Relaxed structures: P63/mcm Sc5Si3(0001) on Fm-3m ThO2(111)

1 cell of Sc5Si3(0001) on 4 of ThO2(111), with [2-1-10] along [10-1]; the film is strained by +0.3% and +0.3% in the plane and +0.0% along its normal. The learned potential PET-MAD placed the film on the substrate, for up to three pairs of terminations. DFT then relaxed up to 6 Å on each side of the interface, with the rest of the substrate held and the rest of the film rigid, and the same atoms of each slab alone.

The interface (48 O, 20 Sc, 12 Si and 24 Th atoms), relaxed in r2SCAN+rVV10:
104
Lattice="7.9049 0 0 -3.9524 6.8458 0 0 0 43.2" pbc="T T F"
O 3.948 0.001 6.694
O 7.9 0.001 6.694
O 1.972 3.424 6.694
O 5.924 3.424 6.694
Th 1.973 1.14 7.43
Th 5.926 1.14 7.43
Th -0.003 4.563 7.43
Th 3.95 4.563 7.43
O -0.001 2.284 8.27
O 3.951 2.284 8.27
O -1.977 5.707 8.27
O 1.975 5.707 8.27
O 1.976 1.141 9.781
O 5.929 1.141 9.781
O 0 4.563 9.781
O 3.953 4.563 9.781
Th -0.002 2.282 10.599
Th 3.95 2.282 10.599
Th -1.978 5.705 10.599
Th 1.974 5.705 10.599
O 0 0 11.415
O 3.952 0 11.415
O -1.976 3.423 11.415
O 1.976 3.423 11.415
O 0 2.282 13.029
O 3.952 2.282 13.029
O -1.976 5.705 13.029
O 1.976 5.705 13.029
Th 0 0 13.836
Th 3.952 0 13.836
Th -1.976 3.423 13.836
Th 1.976 3.423 13.836
O 1.976 1.141 14.643
O 5.929 1.141 14.643
O 0 4.564 14.643
O 3.952 4.564 14.643
O 0 0 16.256
O 3.952 0 16.256
O -1.976 3.423 16.256
O 1.976 3.423 16.256
Th 1.976 1.141 17.063
Th 5.929 1.141 17.063
Th 0 4.564 17.063
Th 3.952 4.564 17.063
O 0 2.282 17.87
O 3.952 2.282 17.87
O -1.976 5.705 17.87
O 1.976 5.705 17.87
O 2.004 1.115 19.483
O 5.899 1.126 19.475
O -0.011 4.599 19.471
O 3.963 4.565 19.5
Th 0.006 2.269 20.244
Th 3.945 2.28 20.285
Th -1.985 5.707 20.315
Th 1.989 5.708 20.311
O 1.931 3.429 21.008
O -0.013 0.029 21.087
O -1.933 3.406 21.059
O 0.013 6.805 21.225
O 3.905 2.452 22.625
O 0.083 2.235 22.662
O 2.178 5.571 22.803
O -2.15 5.669 22.758
Th 5.939 3.316 23.41
Th 1.93 3.407 23.441
Th 0.034 0.115 23.593
Th 0.004 6.791 23.624
O 5.889 1.093 23.88
O -0.142 4.488 24.188
O 2.154 1.222 24.349
O 1.755 3.771 25.75
Si 4.704 3.921 26.118
Sc -0.217 3.938 26.35
Sc 2.412 1.954 26.399
Si -0.1 1.106 26.689
Sc 2.464 5.386 26.765
Si 0.061 6.556 26.813
Sc 5.46 1.783 27.675
Sc -2.429 5.974 27.745
Si 3.119 1.112 29.229
Sc 0.591 2.172 29.33
Si 3.126 6.577 29.279
Sc 3.456 3.839 29.424
Si -1.568 3.853 29.387
Sc 0.601 5.519 29.409
Sc 5.484 1.547 30.752
Sc -2.401 6.176 30.761
Si 0 1.18 32.242
Sc 2.514 2.188 32.193
Sc -0.387 3.861 32.191
Si 4.642 3.862 32.245
Sc 2.515 5.537 32.194
Si -0.002 6.541 32.245
Sc 5.499 1.577 33.69
Sc -2.406 6.144 33.689
Sc 0.578 2.181 34.95
Sc 3.487 3.86 34.957
Sc 0.58 5.541 34.95
Si 3.133 1.119 35.221
Si -1.615 3.862 35.215
Si 3.13 6.601 35.222
Sc -2.403 6.142 36.55
Sc 5.501 1.588 36.551

The strained slab of P63/mcm Sc5Si3(0001) alone (20 Sc and 12 Si atoms), relaxed in r2SCAN+rVV10:
32
Lattice="7.9049 0 0 -3.9524 6.8458 0 0 0 23.04" pbc="T T F"
Si 0.024 1.213 6.534
Sc 2.553 2.05 6.527
Sc -0.515 3.821 6.528
Si 4.541 3.824 6.505
Sc 2.552 5.592 6.523
Si 0.027 6.43 6.507
Sc 5.476 1.543 7.677
Sc -2.416 6.099 7.676
Si 3.092 1.111 9.277
Sc 0.566 2.151 9.28
Si -1.597 3.819 9.277
Sc 3.455 3.821 9.266
Sc 0.568 5.488 9.266
Si 3.095 6.531 9.26
Sc 5.479 1.537 10.719
Sc -2.422 6.1 10.719
Sc 2.499 2.15 12.138
Sc -0.403 3.824 12.136
Sc 2.5 5.5 12.139
Si -0.015 1.142 12.187
Si 4.627 3.824 12.19
Si -0.017 6.504 12.19
Sc 5.484 1.54 13.635
Sc -2.421 6.106 13.633
Sc 0.563 2.143 14.894
Sc 3.472 3.822 14.902
Sc 0.564 5.503 14.895
Si 3.117 1.082 15.166
Si -1.63 3.825 15.16
Si 3.115 6.564 15.166
Sc 5.486 1.55 16.495
Sc -2.418 6.104 16.494

The interface (48 O, 20 Sc, 12 Si and 24 Th atoms), relaxed in r2SCAN+rVV10:
104
Lattice="7.9049 0 0 -3.9524 6.8458 0 0 0 43.2" pbc="T T F"
O 3.948 0.001 6.753
O 7.9 0.001 6.753
O 1.972 3.424 6.753
O 5.924 3.424 6.753
Th 1.973 1.14 7.488
Th 5.926 1.14 7.488
Th -0.003 4.563 7.488
Th 3.95 4.563 7.488
O -0.001 2.284 8.329
O 3.951 2.284 8.329
O -1.977 5.707 8.329
O 1.975 5.707 8.329
O 1.976 1.141 9.839
O 5.929 1.141 9.839
O 0 4.563 9.839
O 3.953 4.563 9.839
Th -0.002 2.282 10.657
Th 3.95 2.282 10.657
Th -1.978 5.705 10.657
Th 1.974 5.705 10.657
O 0 0 11.474
O 3.952 0 11.474
O -1.976 3.423 11.474
O 1.976 3.423 11.474
O 0 2.282 13.088
O 3.952 2.282 13.088
O -1.976 5.705 13.088
O 1.976 5.705 13.088
Th 0 0 13.894
Th 3.952 0 13.894
Th -1.976 3.423 13.894
Th 1.976 3.423 13.894
O 1.976 1.141 14.701
O 5.929 1.141 14.701
O 0 4.564 14.701
O 3.952 4.564 14.701
O 0 0 16.315
O 3.952 0 16.315
O -1.976 3.423 16.315
O 1.976 3.423 16.315
Th 1.976 1.141 17.122
Th 5.929 1.141 17.122
Th 0 4.564 17.122
Th 3.952 4.564 17.122
O 0 2.282 17.928
O 3.952 2.282 17.928
O -1.976 5.705 17.928
O 1.976 5.705 17.928
O 5.928 1.156 19.545
O -0.002 4.55 19.54
O 3.953 4.55 19.54
O 1.977 1.156 19.551
Th -1.975 5.712 20.336
Th 1.975 5.707 20.341
Th 0.004 2.279 20.36
Th 3.947 2.277 20.362
O 0.011 6.834 21.135
O 3.941 6.835 21.129
O -1.977 3.425 21.192
O 1.975 3.449 21.214
O -1.958 5.771 22.702
O 1.956 5.768 22.749
O 0.058 2.224 22.758
O 3.898 2.198 22.752
Th -1.989 3.512 23.533
Th 0.028 6.825 23.547
Th 3.929 6.812 23.539
Th 1.966 3.436 23.593
O 3.929 4.55 24.047
O -0.002 4.563 24.196
O 5.937 1.268 24.43
O 2.011 0.938 24.549
Sc 1.852 0.096 26.432
Sc 6.165 1.597 26.427
Si 5.236 4.2 27.409
Si 4.384 0.114 27.786
Sc 0.07 4.244 27.997
Sc 3.09 5.948 28.007
Si 0.492 1.584 28.139
Sc 3.042 2.593 28.147
Sc 5.941 2.101 29.327
Sc -1.87 6.427 29.318
Si 7.576 0.144 30.705
Si 3.613 1.589 30.798
Sc 1.09 2.622 30.836
Si -1.055 4.28 30.838
Sc 1.088 5.961 30.793
Sc 3.975 4.292 30.916
Sc 6.013 2.004 32.265
Sc -1.891 6.567 32.264
Si 4.465 0.123 33.703
Si 0.514 1.603 33.697
Sc 3.038 2.598 33.679
Sc 0.113 4.287 33.678
Si 5.16 4.286 33.706
Sc 3.038 5.975 33.681
Sc 6.015 2 35.267
Sc -1.893 6.569 35.266
Si 7.504 0.019 36.419
Si 3.555 1.703 36.414
Sc 1.027 2.494 36.438
Si -0.92 4.284 36.407
Sc 1.025 6.081 36.446
Sc 4.134 4.284 36.45

The strained slab of P63/mcm Sc5Si3(0001) alone (20 Sc and 12 Si atoms), relaxed in r2SCAN+rVV10:
32
Lattice="7.9049 0 0 -3.9524 6.8458 0 0 0 23.04" pbc="T T F"
Sc 5.979 2.011 6.511
Sc -1.889 6.555 6.511
Si 4.438 0.127 7.805
Si 0.487 1.584 7.788
Si 5.155 4.278 7.803
Sc 3.041 2.534 8.133
Sc 0.032 4.271 8.133
Sc 3.046 6.017 8.158
Sc 5.99 1.99 9.366
Sc -1.914 6.551 9.365
Si 7.54 0.108 10.849
Si 3.593 1.583 10.836
Si -1.067 4.273 10.837
Sc 1.072 2.596 10.87
Sc 3.972 4.274 10.886
Sc 1.074 5.948 10.885
Sc 5.993 1.995 12.309
Sc -1.91 6.559 12.309
Si 4.446 0.115 13.748
Si 0.494 1.595 13.742
Sc 3.018 2.59 13.724
Sc 0.094 4.279 13.722
Sc 3.019 5.967 13.726
Si 5.14 4.278 13.75
Sc 5.995 1.992 15.311
Sc -1.912 6.561 15.31
Si 7.485 0.01 16.463
Si 3.536 1.695 16.458
Sc 1.008 2.486 16.482
Si -0.94 4.276 16.451
Sc 4.114 4.276 16.495
Sc 1.005 6.073 16.491

The interface (48 O, 20 Sc, 12 Si and 24 Th atoms), relaxed in r2SCAN+rVV10:
104
Lattice="7.9049 0 0 -3.9524 6.8458 0 0 0 44.8" pbc="T T F"
O 3.948 0.001 6.953
O 7.9 0.001 6.953
O 1.972 3.424 6.953
O 5.924 3.424 6.953
Th 1.973 1.14 7.689
Th 5.926 1.14 7.689
Th -0.003 4.563 7.689
Th 3.95 4.563 7.689
O -0.001 2.284 8.529
O 3.951 2.284 8.529
O -1.977 5.707 8.529
O 1.975 5.707 8.529
O 1.976 1.141 10.04
O 5.929 1.141 10.04
O 0 4.563 10.04
O 3.953 4.563 10.04
Th -0.002 2.282 10.858
Th 3.95 2.282 10.858
Th -1.978 5.705 10.858
Th 1.974 5.705 10.858
O 0 0 11.674
O 3.952 0 11.674
O -1.976 3.423 11.674
O 1.976 3.423 11.674
O 0 2.282 13.288
O 3.952 2.282 13.288
O -1.976 5.705 13.288
O 1.976 5.705 13.288
Th 0 0 14.095
Th 3.952 0 14.095
Th -1.976 3.423 14.095
Th 1.976 3.423 14.095
O 1.976 1.141 14.901
O 5.929 1.141 14.901
O 0 4.564 14.901
O 3.952 4.564 14.901
O 0 0 16.515
O 3.952 0 16.515
O -1.976 3.423 16.515
O 1.976 3.423 16.515
Th 1.976 1.141 17.322
Th 5.929 1.141 17.322
Th 0 4.564 17.322
Th 3.952 4.564 17.322
O 0 2.282 18.129
O 3.952 2.282 18.129
O -1.976 5.705 18.129
O 1.976 5.705 18.129
O 1.976 1.152 19.743
O 0.009 4.558 19.743
O 3.942 4.559 19.743
O 5.928 1.141 19.757
Th -1.977 5.705 20.525
Th -0.001 2.281 20.562
Th 3.953 2.282 20.561
Th 1.976 5.706 20.562
O -1.978 3.442 21.361
O 1.976 3.423 21.415
O -3.936 6.838 21.362
O -0.016 6.836 21.361
O 3.992 2.246 22.936
O -0.053 2.266 22.938
O -1.976 5.705 22.91
O 1.986 5.758 22.937
Th -1.956 3.477 23.736
Th -3.917 6.801 23.737
Th -0.058 6.838 23.735
Th 1.977 3.424 23.785
O 1.932 1.135 24.419
O 3.98 4.53 24.414
O 0.016 4.606 24.425
O 5.925 1.142 24.614
Sc 5.929 1.143 26.562
Si 3.589 0.759 27.815
Si -1.128 3.349 27.829
Si 3.473 6.126 27.775
Sc 1.014 1.681 27.972
Sc 3.961 3.45 27.972
Sc 0.955 5.108 27.961
Sc -1.977 5.701 29.143
Sc 5.942 1.116 29.364
Si 0.455 0.721 30.719
Sc 2.954 1.741 30.746
Sc 0.047 3.414 30.747
Si 5.09 3.433 30.699
Si 0.405 6.091 30.708
Sc 2.948 5.092 30.75
Sc 5.934 1.129 32.179
Sc -1.97 5.693 32.18
Si 3.55 0.748 33.613
Sc 1.013 1.729 33.586
Si -1.11 3.388 33.617
Sc 3.923 3.417 33.588
Sc 1.007 5.093 33.587
Si 3.505 6.102 33.617
Sc -1.968 5.696 34.996
Sc 5.933 1.127 35.206
Sc 2.999 1.714 36.308
Sc 0.003 3.381 36.305
Sc 2.943 5.139 36.315
Si 0.518 0.692 36.505
Si 5.073 3.505 36.5
Si 0.361 6.041 36.51
Sc -1.976 5.696 37.837

The strained slab of P63/mcm Sc5Si3(0001) alone (20 Sc and 12 Si atoms), relaxed in r2SCAN+rVV10:
32
Lattice="7.9049 0 0 -3.9524 6.8458 0 0 0 25.6" pbc="T T F"
Sc 5.921 1.14 7.115
Si 3.585 0.791 8.438
Si -1.109 3.338 8.44
Si 3.438 6.121 8.409
Sc 0.99 1.66 8.666
Sc 3.986 3.447 8.657
Sc 0.942 5.143 8.654
Sc -1.979 5.697 9.776
Sc 5.93 1.132 9.967
Si 5.082 3.436 11.343
Si 0.4 6.098 11.345
Si 0.448 0.724 11.351
Sc 2.952 1.743 11.374
Sc 0.037 3.415 11.376
Sc 2.939 5.1 11.376
Sc 5.926 1.134 12.806
Sc -1.978 5.697 12.808
Si 3.542 0.752 14.24
Sc 1.005 1.734 14.213
Si -1.118 3.393 14.244
Sc 3.915 3.421 14.216
Sc 0.999 5.097 14.214
Si 3.498 6.106 14.245
Sc -1.976 5.701 15.623
Sc 5.925 1.131 15.834
Sc 2.991 1.719 16.935
Sc -0.005 3.385 16.933
Sc 2.936 5.143 16.942
Si 0.51 0.697 17.133
Si 5.065 3.509 17.128
Si 0.353 6.045 17.138
Sc -1.984 5.7 18.464
